Relaxed structures: Ag(001) on AlF3(01−12) (rhombohedral trifluoride structure)

The metal film is strained to fit the substrate, and the learned potential PET-MAD placed it. DFT then relaxed the substrate's upper half and the film's two nearest planes, with the rest of the film rigid.

The strained film alone (64 Ag atoms), relaxed in r2SCAN+rVV10:
64
Lattice="-9.603 5.0022 0 -4.8015 -10.0044 0 0 0 30.4366" pbc="T T F"
Ag -8.063 -6.724 17.854
Ag -10.531 -5.346 17.854
Ag -6.859 -4.223 17.855
Ag -9.335 -2.841 17.852
Ag -5.654 -1.723 17.852
Ag -8.132 -0.342 17.853
Ag -4.464 0.778 17.851
Ag -6.94 2.161 17.851
Ag -6.377 -9.078 18.218
Ag -5.174 -6.579 18.219
Ag -13.427 -5.491 18.219
Ag -3.97 -4.081 18.219
Ag -12.223 -2.993 18.219
Ag -2.772 -1.577 18.218
Ag -11.023 -0.491 18.219
Ag -9.825 2.011 18.218
Ag -9.901 -7.287 19.998
Ag -8.699 -4.785 20
Ag -7.496 -2.285 19.997
Ag -6.301 0.217 19.997
Ag -4.499 -8.539 20.313
Ag -3.296 -6.038 20.314
Ag -2.096 -3.537 20.314
Ag -0.898 -1.035 20.314
Ag -6.987 -7.208 20.379
Ag -11.616 -4.868 20.378
Ag -5.784 -4.708 20.381
Ag -10.413 -2.368 20.38
Ag -4.583 -2.207 20.38
Ag -9.214 0.133 20.38
Ag -3.386 0.296 20.378
Ag -8.015 2.635 20.38
Ag -6.299 -9.166 22.527
Ag -8.7 -7.916 22.527
Ag -11.101 -6.665 22.527
Ag -5.099 -6.665 22.527
Ag -13.501 -5.414 22.527
Ag -7.499 -5.415 22.527
Ag -9.9 -4.164 22.527
Ag -3.898 -4.164 22.527
Ag -12.301 -2.913 22.527
Ag -6.299 -2.913 22.527
Ag -8.7 -1.663 22.527
Ag -2.698 -1.663 22.527
Ag -11.101 -0.412 22.527
Ag -5.099 -0.412 22.527
Ag -7.499 0.838 22.527
Ag -9.9 2.089 22.527
Ag -4.498 -8.541 24.565
Ag -6.899 -7.29 24.565
Ag -9.3 -6.04 24.565
Ag -3.298 -6.04 24.565
Ag -11.701 -4.789 24.565
Ag -5.699 -4.789 24.565
Ag -8.1 -3.539 24.565
Ag -2.098 -3.539 24.565
Ag -10.5 -2.288 24.565
Ag -4.498 -2.288 24.565
Ag -6.899 -1.038 24.565
Ag -0.897 -1.038 24.565
Ag -9.3 0.213 24.565
Ag -3.298 0.213 24.565
Ag -5.699 1.464 24.565
Ag -8.1 2.714 24.565

The substrate's slab alone (30 Al and 90 F atoms), relaxed in r2SCAN+rVV10:
120
Lattice="-9.603 5.0022 0 -4.8015 -10.0044 0 0 0 30.4366" pbc="T T F"
F -6.719 -7.805 5.5
F -11.52 -2.803 5.5
F -6.719 -2.803 5.5
F -1.917 -2.803 5.5
F -6.719 2.199 5.5
F -13.115 -4.373 6.813
F -8.313 -4.373 6.813
F -3.512 -4.373 6.813
F -8.313 0.629 6.813
F -3.512 0.629 6.813
F -8.71 -6.832 6.856
F -3.908 -6.832 6.856
F -8.71 -1.829 6.856
F -3.908 -1.829 6.856
F -8.71 3.173 6.856
Al -7.235 -7.905 7.082
Al -12.036 -2.903 7.082
Al -7.235 -2.903 7.082
Al -2.433 -2.903 7.082
Al -7.235 2.099 7.082
Al -9.601 -5.421 7.382
Al -4.8 -5.421 7.382
Al -9.601 -0.418 7.382
Al -4.8 -0.418 7.382
Al -9.601 4.584 7.382
F -5.834 -9.014 7.54
F -10.636 -4.012 7.54
F -5.834 -4.012 7.54
F -10.636 0.99 7.54
F -5.834 0.99 7.54
F -11.048 -6.409 7.564
F -6.246 -6.409 7.564
F -11.048 -1.407 7.564
F -6.246 -1.407 7.564
F -1.445 -1.407 7.564
F -7.662 -8 8.924
F -12.464 -2.998 8.924
F -7.662 -2.998 8.924
F -2.861 -2.998 8.924
F -7.662 2.004 8.924
F -9.056 -5.491 9.027
F -4.255 -5.491 9.027
F -9.056 -0.488 9.027
F -4.255 -0.488 9.027
F -9.056 4.514 9.027
F -5.759 -7.076 10.357
F -11.046 -4.575 10.357
F -6.245 -4.575 10.357
F -10.56 -2.074 10.357
F -5.759 -2.074 10.357
F -11.046 0.427 10.357
F -6.245 0.427 10.357
F -1.443 0.427 10.357
F -10.56 2.929 10.357
F -5.759 2.929 10.357
Al -7.202 -8.093 10.707
Al -9.603 -5.592 10.707
Al -4.801 -5.592 10.707
Al -12.004 -3.091 10.707
Al -7.202 -3.091 10.707
Al -2.401 -3.091 10.707
Al -9.603 -0.59 10.707
Al -4.801 -0.59 10.707
Al -7.202 1.911 10.707
Al -9.603 4.412 10.707
F -8.159 -6.621 11.068
F -3.357 -6.621 11.068
F -13.439 -4.107 11.068
F -8.637 -4.107 11.068
F -3.835 -4.107 11.068
F -8.159 -1.619 11.068
F -3.357 -1.619 11.068
F -8.637 0.896 11.068
F -3.835 0.895 11.068
F -8.159 3.383 11.068
F -6.645 -8.196 12.387
F -11.446 -3.194 12.387
F -6.645 -3.194 12.387
F -1.843 -3.194 12.387
F -6.645 1.808 12.387
F -10.06 -5.686 12.489
F -5.258 -5.686 12.489
F -10.06 -0.684 12.489
F -5.258 -0.684 12.489
F -0.457 -0.684 12.489
F -8.639 -7.277 13.85
F -3.837 -7.277 13.85
F -8.639 -2.275 13.85
F -3.837 -2.275 13.85
F -8.639 2.727 13.85
F -13.029 -4.672 13.872
F -8.228 -4.672 13.872
F -3.426 -4.672 13.872
F -8.228 0.33 13.872
F -3.426 0.33 13.872
Al -7.192 -8.267 14.03
Al -11.994 -3.264 14.03
Al -7.192 -3.264 14.03
Al -2.39 -3.264 14.03
Al -7.192 1.738 14.03
Al -9.627 -5.782 14.332
Al -4.826 -5.782 14.332
Al -9.627 -0.78 14.332
Al -4.826 -0.78 14.332
Al -9.627 4.222 14.332
F -5.907 -9.315 14.601
F -6.3 -6.857 14.559
F -10.708 -4.313 14.601
F -5.907 -4.313 14.601
F -11.102 -1.855 14.559
F -6.3 -1.855 14.559
F -1.499 -1.855 14.559
F -10.708 0.689 14.601
F -5.907 0.689 14.601
F -6.3 3.147 14.559
F -9.111 -5.88 15.913
F -4.309 -5.88 15.913
F -9.111 -0.878 15.913
F -4.309 -0.878 15.913
F -9.111 4.125 15.913

The strained film alone (64 Ag atoms), relaxed in r2SCAN+rVV10:
64
Lattice="-9.603 5.0022 0 -4.8015 -10.0044 0 0 0 30.4366" pbc="T T F"
Ag -6.272 -9.23 17.825
Ag -8.673 -7.98 17.825
Ag -11.073 -6.729 17.825
Ag -5.072 -6.729 17.825
Ag -13.474 -5.479 17.825
Ag -7.472 -5.479 17.825
Ag -9.873 -4.228 17.825
Ag -3.871 -4.228 17.825
Ag -12.274 -2.977 17.825
Ag -6.272 -2.977 17.825
Ag -8.673 -1.727 17.825
Ag -2.671 -1.727 17.825
Ag -11.073 -0.476 17.825
Ag -5.072 -0.476 17.825
Ag -7.472 0.774 17.825
Ag -9.873 2.025 17.825
Ag -4.471 -8.605 19.998
Ag -6.872 -7.354 19.998
Ag -9.273 -6.104 19.998
Ag -3.271 -6.104 19.998
Ag -11.673 -4.853 19.998
Ag -5.671 -4.853 19.998
Ag -8.072 -3.603 19.998
Ag -2.07 -3.603 19.998
Ag -10.473 -2.352 19.998
Ag -4.471 -2.352 19.998
Ag -6.872 -1.102 19.998
Ag -0.87 -1.102 19.998
Ag -9.273 0.149 19.998
Ag -3.271 0.149 19.998
Ag -5.671 1.399 19.998
Ag -8.072 2.65 19.998
Ag -6.27 -9.23 22.203
Ag -8.671 -7.98 22.203
Ag -11.072 -6.729 22.203
Ag -5.07 -6.729 22.203
Ag -13.473 -5.479 22.203
Ag -7.471 -5.479 22.203
Ag -9.871 -4.228 22.203
Ag -3.87 -4.228 22.203
Ag -12.272 -2.977 22.203
Ag -6.27 -2.978 22.203
Ag -8.671 -1.727 22.203
Ag -2.669 -1.727 22.203
Ag -11.072 -0.476 22.203
Ag -5.07 -0.476 22.203
Ag -7.471 0.774 22.203
Ag -9.872 2.025 22.203
Ag -4.47 -8.605 24.241
Ag -6.871 -7.354 24.241
Ag -9.271 -6.104 24.241
Ag -3.269 -6.104 24.241
Ag -11.672 -4.853 24.241
Ag -5.67 -4.853 24.241
Ag -8.071 -3.603 24.241
Ag -2.069 -3.603 24.241
Ag -10.472 -2.352 24.241
Ag -4.47 -2.352 24.241
Ag -6.871 -1.102 24.241
Ag -0.869 -1.102 24.241
Ag -9.271 0.149 24.241
Ag -3.27 0.149 24.241
Ag -5.67 1.399 24.241
Ag -8.071 2.65 24.241
